Relaxed structures from a DFT study of an adatom of Bi on free-standing monolayer 1T-ZrS2

They can include metastable forms and reference structures, such as a clean host or a free molecule. Learned potentials proposed many of the starting structures, and made any amorphous part.

A slab (BiS72Zr36, charge +2, net moment 1 μB), relaxed in r2SCAN+rVV10:
109
Lattice="22.0701 0 0 -11.035 19.1132 0 0 0 19" pbc="T T F"
S 1.91 1.087 7.132
S 20.16 1.087 7.136
S 11.035 16.958 7.111
S 0 4.257 7.205
S -1.855 7.436 7.242
S 1.856 7.436 7.241
S 0.001 10.626 7.245
S 9.208 13.708 7.208
S 12.864 13.707 7.208
S -7.373 17.029 7.245
S 7.375 17.03 7.249
S 5.582 1.106 7.275
S 16.491 1.106 7.28
S 3.728 4.255 7.265
S 18.343 4.255 7.268
S 5.548 7.423 7.299
S 16.524 7.422 7.301
S -3.693 10.616 7.26
S 3.694 10.616 7.259
S 7.374 10.591 7.294
S 11.036 10.575 7.315
S 14.698 10.59 7.295
S -5.526 13.804 7.251
S -1.84 13.819 7.255
S 1.842 13.819 7.255
S 5.528 13.805 7.251
S -3.673 17.023 7.287
S 0.001 17.02 7.299
S 3.675 17.024 7.289
S 9.202 1.085 7.352
S 12.87 1.085 7.353
S 7.381 4.249 7.355
S 11.036 4.248 7.387
S 14.691 4.249 7.357
S 9.21 7.413 7.354
S 12.862 7.412 7.355
Zr 0.001 0.061 8.322
Zr 9.195 15.802 8.511
Zr 12.876 15.803 8.508
Zr 3.796 0.077 8.604
Zr 18.273 0.078 8.611
Zr -1.851 3.231 8.634
Zr 1.853 3.231 8.631
Zr -3.677 6.392 8.702
Zr 0.001 6.396 8.652
Zr 3.679 6.392 8.699
Zr -5.509 9.549 8.722
Zr 5.511 9.549 8.72
Zr -1.836 9.568 8.682
Zr 1.838 9.567 8.681
Zr -7.325 12.705 8.709
Zr -3.668 12.742 8.682
Zr 0.001 12.743 8.691
Zr 3.669 12.742 8.682
Zr 7.326 12.704 8.708
Zr 11.036 12.664 8.742
Zr -5.508 15.92 8.679
Zr -1.834 15.921 8.706
Zr 1.836 15.92 8.706
Zr 5.509 15.919 8.68
Zr 11.035 0.005 8.774
Zr 5.543 3.234 8.784
Zr 9.204 3.194 8.83
Zr 12.867 3.194 8.83
Zr 16.528 3.235 8.788
Zr 7.366 6.379 8.789
Zr 11.036 6.365 8.83
Zr 14.706 6.379 8.79
Zr 9.191 9.531 8.776
Zr 12.881 9.531 8.776
Zr -3.633 19.109 8.785
Zr 3.633 19.11 8.789
S 0.002 2.032 9.99
S 11.037 14.909 10.049
S -9.262 18.035 10.043
S 9.267 18.034 10.045
S 3.634 2.102 10.115
S 18.438 2.103 10.119
S -1.817 5.287 10.107
S 1.82 5.286 10.105
S -3.658 8.498 10.146
S 0.001 8.487 10.114
S 3.66 8.497 10.144
S -5.507 11.693 10.149
S -1.839 11.684 10.127
S 1.841 11.684 10.126
S 5.509 11.693 10.148
S -7.41 14.888 10.076
S -3.701 14.869 10.132
S 0.001 14.859 10.143
S 3.702 14.869 10.132
S 7.412 14.888 10.077
S -5.569 18.059 10.129
S 5.569 18.059 10.133
S 7.334 2.116 10.227
S 14.736 2.117 10.23
S 5.484 5.325 10.202
S 16.588 5.325 10.205
S 7.335 8.51 10.205
S 11.036 8.511 10.234
S 14.736 8.51 10.207
S 9.188 11.699 10.176
S 12.883 11.699 10.177
S -1.842 18.026 10.201
S 1.842 18.025 10.202
S 11.035 2.105 10.252
S 9.182 5.318 10.257
S 12.889 5.318 10.258
Bi 11.038 18.252 11.889

A slab (BiS72Zr36, net moment 1 μB), relaxed in r2SCAN+rVV10:
109
Lattice="22.0701 0 0 -11.035 19.1132 0 0 0 19" pbc="T T F"
S 9.192 1.074 7.045
S 12.883 1.068 7.037
S -1.835 7.422 7.04
S 1.837 7.425 7.043
S 16.553 7.425 7.041
S -3.683 10.616 7.021
S 0 10.615 7.017
S 3.683 10.617 7.029
S -5.535 13.815 7.045
S -1.844 13.807 7.01
S 1.843 13.807 7.016
S 5.526 13.811 7.043
S -3.696 16.999 7.043
S 0.001 16.996 7.017
S 3.692 16.993 7.038
S 5.526 1.102 7.065
S 16.574 1.06 7.077
S 0 4.232 7.071
S 3.682 4.237 7.093
S 7.344 4.247 7.079
S 14.728 4.242 7.057
S 18.406 4.233 7.078
S 11.035 4.255 7.055
S 5.523 7.429 7.055
S 9.198 7.434 7.064
S 12.87 7.434 7.058
S 7.365 10.618 7.057
S 11.032 10.632 7.085
S 14.703 10.617 7.051
S 9.209 13.808 7.097
S 12.845 13.775 7.069
S -7.395 17.013 7.107
S 7.371 16.998 7.071
S 1.735 1.009 7.25
S 20.332 1.005 7.246
S 11.029 17.107 7.25
Zr 0.001 12.742 8.45
Zr -1.835 15.927 8.449
Zr 11.049 0.004 8.462
Zr 18.408 0.008 8.535
Zr 3.739 0.068 8.457
Zr 1.836 3.193 8.53
Zr 9.205 3.188 8.496
Zr 12.882 3.184 8.484
Zr 16.561 3.182 8.523
Zr 20.235 3.169 8.536
Zr -3.666 6.362 8.49
Zr -0.005 6.364 8.501
Zr 3.666 6.381 8.489
Zr 7.361 6.38 8.502
Zr 11.042 6.368 8.508
Zr 14.721 6.367 8.487
Zr -5.512 9.544 8.468
Zr 12.878 9.549 8.502
Zr -1.839 9.554 8.463
Zr 1.835 9.559 8.464
Zr 5.513 9.56 8.48
Zr 9.191 9.55 8.506
Zr -7.337 12.725 8.51
Zr -3.675 12.74 8.451
Zr 3.675 12.746 8.464
Zr 7.342 12.749 8.492
Zr 12.846 15.841 8.456
Zr -5.517 15.928 8.514
Zr 1.843 15.931 8.46
Zr 5.521 15.938 8.501
Zr 9.187 15.928 8.531
Zr -3.653 19.107 8.504
Zr 3.692 19.11 8.487
Zr 5.529 3.218 8.568
Zr 11.013 12.718 8.574
Zr 22.065 0.003 8.969
S 11.043 2.115 9.924
S 14.704 2.118 9.936
S 9.199 5.31 9.942
S 12.882 5.305 9.933
S 16.554 5.321 9.938
S -3.673 8.508 9.914
S -0.002 8.514 9.913
S 3.67 8.511 9.921
S 7.347 8.501 9.941
S 11.036 8.492 9.945
S 14.726 8.493 9.929
S -5.496 11.674 9.918
S -1.838 11.687 9.894
S 1.83 11.687 9.9
S 5.499 11.681 9.922
S -7.345 14.837 9.937
S -3.663 14.86 9.909
S -0.004 14.864 9.892
S 3.661 14.861 9.912
S -1.821 18.039 9.913
S 1.831 18.043 9.91
S -5.483 18.059 9.936
S 3.696 2.116 9.989
S 7.379 2.119 9.952
S 18.371 2.136 9.99
S -1.844 5.347 9.955
S 1.844 5.348 9.954
S 5.516 5.338 9.962
S 9.171 11.67 9.966
S 12.89 11.665 9.958
S 7.326 14.845 9.955
S 11.052 14.859 9.991
S 5.483 18.039 9.953
S 0.009 2.322 10.093
S -8.965 17.92 10.088
S 9.028 17.948 10.093
Bi -10.406 18.751 11.99

A slab (BiS72Zr36, net moment 3 μB), relaxed in r2SCAN+rVV10:
109
Lattice="22.0701 0 0 -11.035 19.1132 0 0 0 19" pbc="T T F"
S 1.912 1.103 6.848
S 16.488 1.103 6.84
S 20.239 1.075 6.831
S 9.2 13.726 6.838
S 7.346 16.985 6.82
S 11.054 16.989 6.828
S 5.539 1.078 6.95
S 12.861 1.078 6.946
S 0.026 4.26 6.903
S 3.704 4.257 6.949
S 14.697 4.257 6.945
S 18.377 4.261 6.901
S -1.834 7.439 6.921
S 1.856 7.435 6.941
S 16.545 7.436 6.939
S -3.675 10.619 6.938
S 0.007 10.619 6.939
S 3.688 10.609 6.94
S 7.364 10.597 6.945
S 11.036 10.598 6.944
S 14.713 10.61 6.939
S -5.509 13.805 6.921
S -1.834 13.809 6.939
S 1.84 13.804 6.921
S 5.522 13.782 6.9
S 12.879 13.784 6.901
S -7.332 17.005 6.904
S -3.667 17.002 6.942
S -0.003 17.001 6.941
S 3.661 17.003 6.901
S 9.2 1.076 6.959
S 7.368 4.253 6.977
S 11.031 4.253 6.975
S 5.533 7.429 6.958
S 9.2 7.426 6.975
S 12.868 7.429 6.956
Zr 18.312 0.05 8.168
Zr 0.092 0.052 8.182
Zr 9.199 15.834 8.162
Zr -1.835 3.191 8.299
Zr -9.188 15.927 8.3
Zr 5.518 15.927 8.295
Zr 3.711 0.001 8.373
Zr 7.368 0.003 8.395
Zr 11.033 0.003 8.393
Zr 14.691 0 8.368
Zr 1.857 3.212 8.371
Zr 5.528 3.191 8.407
Zr 9.2 3.19 8.424
Zr 12.873 3.191 8.403
Zr 16.545 3.211 8.366
Zr -3.672 6.376 8.357
Zr 0.003 6.376 8.36
Zr 3.687 6.378 8.394
Zr 7.363 6.372 8.423
Zr 11.037 6.372 8.422
Zr 14.713 6.378 8.391
Zr -5.512 9.559 8.38
Zr -1.835 9.559 8.375
Zr 1.843 9.559 8.382
Zr 5.52 9.552 8.393
Zr 9.2 9.552 8.402
Zr 12.881 9.552 8.391
Zr -7.349 12.744 8.357
Zr -3.673 12.744 8.376
Zr 0.003 12.743 8.376
Zr 3.679 12.744 8.359
Zr 7.347 12.722 8.366
Zr 11.054 12.722 8.366
Zr -5.511 15.927 8.361
Zr -1.835 15.929 8.382
Zr 1.841 15.926 8.359
S 9.197 18.049 9.648
S -0.01 2.08 9.736
S 18.409 2.075 9.731
S 7.397 14.906 9.728
S 11 14.904 9.729
S -9.239 18.063 9.737
S 5.572 18.064 9.731
S 3.667 2.117 9.82
S 11.046 2.117 9.85
S 14.734 2.116 9.815
S -1.836 5.28 9.783
S 1.831 5.304 9.825
S 12.89 5.31 9.848
S 16.57 5.302 9.821
S -3.672 8.488 9.812
S 0.001 8.489 9.814
S 3.676 8.501 9.833
S 7.357 8.507 9.849
S 11.044 8.507 9.848
S 14.724 8.5 9.83
S -5.519 11.688 9.813
S -1.835 11.682 9.82
S 1.85 11.689 9.814
S 5.524 11.699 9.822
S 9.2 11.702 9.814
S 12.876 11.699 9.821
S -7.379 14.882 9.783
S -3.682 14.869 9.815
S 0.013 14.869 9.814
S 3.711 14.883 9.781
S -5.526 18.046 9.826
S -1.834 18.045 9.834
S 1.859 18.046 9.823
S 7.356 2.117 9.851
S 5.512 5.311 9.851
S 9.201 5.312 9.869
Bi 9.095 17.939 12.18

A slab (BiS72Zr36, net moment 1 μB), relaxed in r2SCAN+rVV10:
109
Lattice="22.0701 0 0 -11.035 19.1132 0 0 0 19" pbc="T T F"
S 1.914 1.104 6.847
S 20.222 1.077 6.839
S 11.043 16.973 6.84
S 16.488 1.107 6.876
S 0.021 4.263 6.914
S 18.37 4.263 6.925
S -1.837 7.44 6.939
S 9.203 13.725 6.877
S -5.51 13.801 6.939
S 1.842 13.805 6.942
S 5.525 13.787 6.931
S 12.877 13.777 6.925
S -7.333 16.999 6.914
S 3.668 17.003 6.931
S 7.362 16.992 6.873
S 5.541 1.078 6.957
S 9.202 1.076 6.973
S 12.863 1.079 6.971
S 3.704 4.259 6.957
S 7.37 4.254 6.991
S 11.034 4.255 6.998
S 14.697 4.259 6.974
S 1.855 7.437 6.955
S 5.533 7.43 6.973
S 9.202 7.427 6.998
S 12.869 7.429 6.982
S 16.543 7.436 6.965
S -3.677 10.618 6.959
S 0.006 10.62 6.957
S 3.689 10.611 6.96
S 7.366 10.599 6.971
S 11.037 10.598 6.974
S 14.712 10.608 6.965
S -1.834 13.808 6.957
S -3.666 17 6.955
S 0 17.002 6.96
Zr 0.082 0.047 8.157
Zr 18.303 0.059 8.207
Zr 9.203 15.82 8.209
Zr -1.835 3.196 8.313
Zr -9.185 15.926 8.314
Zr 5.517 15.927 8.336
Zr 3.711 0 8.375
Zr 7.368 0.004 8.407
Zr 11.03 0.004 8.413
Zr 14.685 0 8.398
Zr 1.856 3.213 8.375
Zr 5.527 3.191 8.417
Zr 9.199 3.19 8.441
Zr 12.871 3.192 8.431
Zr 16.541 3.219 8.4
Zr -3.672 6.379 8.381
Zr 0.003 6.378 8.373
Zr 3.688 6.378 8.407
Zr 7.363 6.371 8.44
Zr 11.036 6.371 8.447
Zr 14.712 6.38 8.421
Zr 5.519 9.55 8.413
Zr 9.2 9.549 8.431
Zr 12.881 9.55 8.421
Zr -5.512 9.559 8.405
Zr -1.834 9.561 8.395
Zr 1.843 9.559 8.398
Zr -7.346 12.743 8.381
Zr -3.672 12.744 8.395
Zr 0.003 12.744 8.395
Zr 3.678 12.743 8.381
Zr 7.343 12.716 8.398
Zr 11.059 12.715 8.4
Zr -5.509 15.926 8.373
Zr -1.835 15.929 8.398
Zr 1.841 15.926 8.381
S -0.009 2.069 9.737
S -9.248 18.07 9.737
S 9.208 18.058 9.677
S 3.663 2.115 9.825
S 14.731 2.118 9.844
S 18.416 2.083 9.76
S -1.832 5.279 9.799
S 1.83 5.298 9.836
S -3.669 8.489 9.836
S 0.002 8.487 9.831
S 3.674 8.498 9.85
S -5.517 11.69 9.836
S -1.835 11.682 9.841
S 1.848 11.687 9.834
S 5.52 11.694 9.848
S 9.201 11.697 9.844
S -7.379 14.886 9.8
S -3.684 14.871 9.831
S 0.011 14.869 9.834
S 3.706 14.881 9.809
S 7.396 14.898 9.763
S 11.012 14.906 9.761
S -5.532 18.048 9.836
S -1.838 18.045 9.85
S 1.853 18.046 9.848
S 5.566 18.069 9.762
S 7.351 2.116 9.864
S 11.041 2.116 9.871
S 5.509 5.308 9.864
S 9.197 5.309 9.891
S 12.887 5.311 9.876
S 16.572 5.306 9.852
S 7.354 8.503 9.871
S 11.043 8.504 9.876
S 14.726 8.501 9.86
S 12.882 11.698 9.852
Bi 9.637 18.317 12.161

A slab (BiS72Zr36, charge +1, net moment 2 μB), relaxed in r2SCAN+rVV10:
109
Lattice="22.0701 0 0 -11.035 19.1132 0 0 0 19" pbc="T T F"
S 1.837 1.064 6.811
S 5.595 1.106 6.846
S -7.356 16.987 6.811
S 11.035 16.989 6.818
S 9.215 1.077 6.941
S 16.536 1.078 6.945
S 20.156 1.106 6.852
S -0.023 4.256 6.89
S 3.701 4.256 6.888
S 7.38 4.256 6.941
S 18.37 4.256 6.944
S -1.855 7.431 6.926
S 1.84 7.436 6.903
S 5.534 7.432 6.925
S -3.687 10.605 6.926
S -0.003 10.617 6.915
S 3.683 10.617 6.916
S 7.367 10.606 6.927
S 11.04 10.596 6.944
S 14.71 10.595 6.944
S 12.875 13.718 6.852
S -5.521 13.78 6.89
S -1.836 13.802 6.903
S 1.841 13.809 6.916
S 5.516 13.803 6.905
S 9.201 13.782 6.893
S -3.659 17.004 6.888
S 0.008 17.004 6.925
S 3.673 17.004 6.927
S 7.34 17.005 6.893
S 12.875 1.078 6.959
S 11.045 4.253 6.977
S 14.706 4.253 6.978
S 9.211 7.425 6.959
S 12.875 7.423 6.978
S 16.539 7.425 6.959
Zr 3.766 0.05 8.143
Zr 21.984 0.053 8.152
Zr 12.877 15.827 8.153
Zr 1.84 3.199 8.28
Zr 0.003 6.381 8.337
Zr 3.677 6.381 8.337
Zr -3.668 12.739 8.337
Zr 7.349 12.74 8.339
Zr -5.505 15.921 8.28
Zr -1.831 15.923 8.337
Zr 5.512 15.922 8.34
Zr 9.188 15.923 8.287
Zr 7.392 -0.002 8.361
Zr 11.046 0.002 8.385
Zr 14.705 0.002 8.387
Zr -1.854 3.218 8.366
Zr 5.533 3.218 8.362
Zr 9.205 3.191 8.403
Zr 12.875 3.189 8.424
Zr 16.544 3.191 8.406
Zr -3.685 6.379 8.387
Zr 7.364 6.379 8.385
Zr 11.039 6.37 8.424
Zr 14.712 6.37 8.425
Zr -5.514 9.547 8.387
Zr 9.194 9.548 8.387
Zr 12.875 9.546 8.406
Zr -1.837 9.558 8.361
Zr 1.84 9.561 8.351
Zr 5.517 9.559 8.361
Zr -7.335 12.713 8.367
Zr 0.004 12.741 8.351
Zr 3.676 12.741 8.352
Zr 11.016 12.713 8.367
Zr 1.841 15.925 8.361
Zr 7.323 19.11 8.367
S -9.193 18.053 9.641
S 0.018 2.073 9.716
S 3.662 2.071 9.711
S -7.391 14.907 9.716
S 11.073 14.906 9.718
S -5.572 18.064 9.711
S 9.25 18.064 9.718
S 7.338 2.113 9.807
S 11.028 2.112 9.845
S 14.72 2.113 9.847
S 18.412 2.113 9.811
S -1.82 5.306 9.806
S 1.84 5.28 9.76
S 5.501 5.305 9.804
S 9.183 5.309 9.845
S 16.566 5.31 9.847
S -3.667 8.501 9.821
S 0.006 8.488 9.791
S 3.674 8.487 9.791
S 7.347 8.5 9.821
S 11.029 8.506 9.847
S 14.721 8.506 9.847
S -5.51 11.697 9.806
S -1.842 11.689 9.791
S 1.839 11.68 9.792
S 5.522 11.689 9.793
S 9.191 11.697 9.807
S 12.875 11.702 9.811
S -3.704 14.881 9.76
S -0.009 14.865 9.791
S 3.688 14.865 9.793
S 7.382 14.88 9.764
S -1.852 18.039 9.804
S 1.839 18.04 9.821
S 5.53 18.039 9.807
S 12.874 5.309 9.867
Bi -9.133 18.081 12.189

A slab (BiS72Zr36, charge +1), relaxed in r2SCAN+rVV10:
109
Lattice="22.0701 0 0 -11.035 19.1132 0 0 0 19" pbc="T T F"
S 0 4.254 7.118
S -1.851 7.442 7.119
S 1.853 7.443 7.12
S -3.689 10.634 7.129
S 0.001 10.645 7.121
S 3.691 10.635 7.133
S 9.209 13.741 7.126
S 12.861 13.741 7.123
S 3.717 4.24 7.19
S 7.355 4.222 7.244
S 11.036 4.226 7.248
S 14.717 4.221 7.246
S 18.354 4.239 7.191
S 5.541 7.421 7.162
S 9.204 7.401 7.196
S 12.867 7.4 7.195
S 16.53 7.42 7.161
S 7.367 10.603 7.155
S 11.035 10.585 7.165
S 14.704 10.602 7.151
S -5.526 13.833 7.165
S -1.842 13.835 7.155
S 1.845 13.836 7.157
S 5.527 13.834 7.17
S -7.382 17.045 7.241
S -3.697 17.02 7.225
S 0.001 17.014 7.207
S 3.699 17.02 7.229
S 7.382 17.045 7.246
S 1.786 1.022 7.305
S 20.284 1.021 7.307
S 5.508 1.082 7.255
S 9.182 1.064 7.252
S 12.891 1.064 7.254
S 16.565 1.081 7.26
S 11.035 17.107 7.277
Zr 9.225 15.817 8.48
Zr 12.847 15.817 8.477
Zr -1.842 3.232 8.58
Zr 1.844 3.232 8.578
Zr -3.669 6.392 8.582
Zr 0.001 6.397 8.551
Zr 3.67 6.393 8.582
Zr 7.359 6.373 8.642
Zr 14.713 6.373 8.641
Zr 9.189 9.528 8.61
Zr 12.882 9.528 8.607
Zr -5.51 9.55 8.574
Zr -1.836 9.572 8.552
Zr 1.838 9.573 8.554
Zr 5.511 9.55 8.578
Zr -7.329 12.713 8.596
Zr -3.673 12.747 8.576
Zr 3.674 12.748 8.581
Zr 7.33 12.714 8.601
Zr 11.036 12.662 8.632
Zr 0.001 12.751 8.583
Zr -1.841 15.928 8.624
Zr 1.843 15.929 8.627
Zr 11.036 0.004 8.667
Zr 3.728 0.074 8.653
Zr 18.346 0.073 8.659
Zr 5.527 3.221 8.724
Zr 9.199 3.187 8.699
Zr 12.873 3.187 8.7
Zr 16.545 3.22 8.727
Zr 11.036 6.36 8.669
Zr -5.529 15.922 8.657
Zr 5.532 15.923 8.663
Zr -3.661 19.104 8.711
Zr 3.663 19.104 8.715
Zr 0.002 0.111 8.916
S -1.827 5.356 10.021
S 1.828 5.355 10.02
S -3.664 8.516 10.014
S 0 8.513 9.992
S 3.665 8.515 10.016
S -5.507 11.675 10.026
S -1.839 11.682 10.011
S 1.839 11.682 10.014
S 5.508 11.675 10.031
S 9.187 11.664 10.048
S 12.885 11.664 10.045
S -7.394 14.832 10.024
S 7.396 14.832 10.029
S 11.037 14.831 10.008
S 3.648 2.148 10.117
S 7.352 2.127 10.14
S 11.035 2.114 10.13
S 14.719 2.128 10.143
S 18.424 2.149 10.12
S 0.002 2.34 10.111
S 9.187 5.325 10.11
S 12.885 5.326 10.11
S 5.492 5.354 10.09
S 16.579 5.355 10.091
S 7.342 8.509 10.055
S 11.036 8.504 10.068
S 14.729 8.509 10.053
S -3.683 14.85 10.058
S 3.683 14.85 10.062
S 0 14.855 10.051
S -5.536 18.047 10.113
S -1.834 18.031 10.111
S 1.834 18.031 10.114
S 5.537 18.048 10.119
S -9.147 17.868 10.195
S 9.151 17.869 10.199
Bi 11.039 18.354 11.882

A slab (BiS72Zr36, charge +1, net moment 2 μB), relaxed in HSE06:
109
Lattice="22.0655 0 0 -11.0328 19.1093 0 0 0 19" pbc="T T F"
S 1.839 1.054 6.805
S 5.582 1.099 6.826
S 20.165 1.099 6.826
S 12.873 13.727 6.825
S -7.361 16.99 6.804
S 11.043 16.993 6.807
S 9.209 1.075 6.901
S 12.872 1.077 6.91
S 16.536 1.076 6.899
S -0.02 4.251 6.856
S 3.699 4.251 6.856
S 7.375 4.252 6.901
S 11.04 4.25 6.929
S 14.704 4.251 6.928
S 18.37 4.252 6.9
S -1.853 7.429 6.881
S 1.84 7.432 6.862
S 5.532 7.428 6.882
S 9.207 7.423 6.911
S 12.872 7.423 6.928
S 16.537 7.424 6.91
S -3.686 10.605 6.881
S -0.002 10.614 6.87
S 3.682 10.614 6.87
S 7.366 10.605 6.881
S 11.039 10.597 6.899
S 14.707 10.597 6.899
S -5.522 13.781 6.855
S -1.837 13.801 6.861
S 1.84 13.805 6.869
S 5.516 13.801 6.86
S 9.202 13.782 6.854
S -3.662 17.003 6.856
S 0.006 17.001 6.881
S 3.674 17.001 6.881
S 7.343 17.003 6.855
Zr 3.766 0.05 8.141
Zr 21.977 0.053 8.146
Zr 12.874 15.821 8.144
Zr 1.84 3.197 8.246
Zr -5.504 15.918 8.245
Zr 9.186 15.919 8.245
Zr 11.044 0.002 8.333
Zr 14.701 0.002 8.332
Zr -1.855 3.219 8.322
Zr 5.534 3.218 8.322
Zr -3.684 6.378 8.332
Zr 0.003 6.379 8.29
Zr 3.676 6.38 8.291
Zr 7.363 6.378 8.333
Zr -5.512 9.545 8.332
Zr 9.192 9.545 8.332
Zr -1.836 9.556 8.307
Zr 1.84 9.559 8.298
Zr 5.516 9.556 8.307
Zr -7.333 12.708 8.321
Zr -3.667 12.736 8.289
Zr 0.005 12.738 8.298
Zr 3.676 12.738 8.298
Zr 7.347 12.737 8.288
Zr 11.013 12.708 8.321
Zr -1.83 15.918 8.289
Zr 1.84 15.922 8.307
Zr 5.511 15.918 8.289
Zr -3.64 19.107 8.323
Zr 7.319 19.107 8.32
Zr 9.204 3.19 8.353
Zr 12.873 3.188 8.367
Zr 16.541 3.191 8.352
Zr 11.037 6.368 8.367
Zr 14.708 6.368 8.366
Zr 12.873 9.544 8.352
S -9.192 18.047 9.641
S 0.013 2.086 9.68
S 3.665 2.084 9.678
S 1.84 5.285 9.71
S 0.006 8.488 9.732
S 3.674 8.488 9.733
S -5.507 11.69 9.75
S -1.84 11.685 9.732
S 1.84 11.678 9.732
S 5.52 11.685 9.731
S 9.187 11.691 9.749
S -7.38 14.893 9.678
S -3.697 14.874 9.71
S -0.005 14.861 9.732
S 3.686 14.861 9.731
S 7.376 14.875 9.709
S 11.06 14.893 9.678
S 5.524 18.035 9.749
S -5.556 18.055 9.678
S 9.233 18.056 9.679
S 7.343 2.116 9.757
S 11.03 2.113 9.785
S 14.715 2.113 9.784
S 18.402 2.116 9.756
S -1.823 5.309 9.751
S 5.502 5.309 9.751
S 9.184 5.31 9.785
S 12.873 5.308 9.801
S 16.561 5.31 9.784
S -3.667 8.499 9.76
S 7.346 8.499 9.76
S 11.027 8.502 9.784
S 14.718 8.502 9.784
S 12.873 11.693 9.756
S -1.844 18.034 9.751
S 1.84 18.036 9.76
Bi -9.152 18.067 12.196

A slab (BiS72Zr36, net moment 1 μB), relaxed in HSE06:
109
Lattice="22.0655 0 0 -11.0328 19.1093 0 0 0 19" pbc="T T F"
S 9.188 1.072 7.028
S 12.88 1.066 7.02
S 14.724 4.239 7.037
S 11.03 4.252 7.034
S -1.835 7.418 7.023
S 1.835 7.42 7.028
S 5.518 7.426 7.038
S 9.193 7.433 7.042
S 12.866 7.432 7.035
S 16.55 7.423 7.02
S -3.682 10.614 7.001
S -0.001 10.613 6.998
S 3.68 10.615 7.01
S 7.361 10.618 7.038
S 14.699 10.617 7.029
S -5.535 13.815 7.03
S -1.845 13.805 6.992
S 1.842 13.804 6.998
S 5.525 13.81 7.029
S -3.698 16.996 7.029
S 0 16.991 7
S 3.692 16.989 7.023
S 5.518 1.098 7.061
S 16.574 1.056 7.067
S 0.001 4.224 7.07
S 3.675 4.231 7.088
S 7.338 4.244 7.062
S 18.406 4.228 7.067
S 11.027 10.632 7.064
S 9.206 13.811 7.088
S 12.841 13.781 7.061
S -7.4 17.013 7.109
S 7.374 16.996 7.07
S 1.726 1.001 7.276
S 20.34 0.997 7.266
S 11.029 17.115 7.275
Zr 11.046 0.004 8.437
Zr 16.553 9.541 8.438
Zr -1.839 9.552 8.436
Zr 1.834 9.557 8.439
Zr -3.675 12.738 8.426
Zr 0 12.739 8.423
Zr 3.674 12.743 8.439
Zr -1.836 15.924 8.426
Zr 1.841 15.927 8.436
Zr 18.406 0.007 8.528
Zr 3.737 0.068 8.461
Zr 1.833 3.19 8.529
Zr 5.528 3.219 8.549
Zr 9.202 3.188 8.471
Zr 12.878 3.182 8.456
Zr 16.554 3.182 8.498
Zr 20.23 3.166 8.528
Zr -3.666 6.36 8.465
Zr -0.007 6.363 8.481
Zr 3.663 6.379 8.469
Zr 7.358 6.379 8.475
Zr 11.038 6.367 8.476
Zr 14.716 6.366 8.457
Zr 9.187 9.547 8.476
Zr 12.874 9.547 8.473
Zr 5.51 9.558 8.453
Zr -7.336 12.721 8.484
Zr 7.339 12.748 8.47
Zr 11.009 12.712 8.55
Zr 12.841 15.838 8.459
Zr -5.517 15.925 8.495
Zr 5.518 15.934 8.482
Zr 9.185 15.927 8.528
Zr -3.652 19.102 8.484
Zr 3.691 19.105 8.465
Zr -0.002 0.001 9.017
S 7.381 2.12 9.923
S 11.04 2.115 9.889
S 14.697 2.119 9.904
S 5.516 5.339 9.932
S 9.197 5.31 9.906
S 12.877 5.305 9.896
S 16.546 5.322 9.904
S -1.847 5.352 9.929
S 1.843 5.354 9.932
S -3.675 8.507 9.879
S -0.004 8.515 9.881
S 3.668 8.511 9.889
S 7.345 8.499 9.906
S 11.033 8.489 9.907
S 14.722 8.491 9.891
S -5.496 11.669 9.883
S -1.839 11.684 9.86
S 1.828 11.684 9.867
S 5.496 11.677 9.889
S 9.167 11.663 9.934
S 12.887 11.658 9.925
S -7.338 14.826 9.914
S 7.317 14.837 9.932
S -3.661 14.854 9.879
S -0.005 14.86 9.86
S 3.656 14.856 9.882
S -1.82 18.035 9.882
S 1.827 18.039 9.878
S 5.474 18.034 9.929
S -5.475 18.052 9.915
S 3.702 2.123 9.974
S 18.359 2.14 9.967
S 11.045 14.844 9.973
S 0.003 2.34 10.09
S -8.952 17.908 10.092
S 9.007 17.937 10.091
Bi -10.381 18.732 12.008
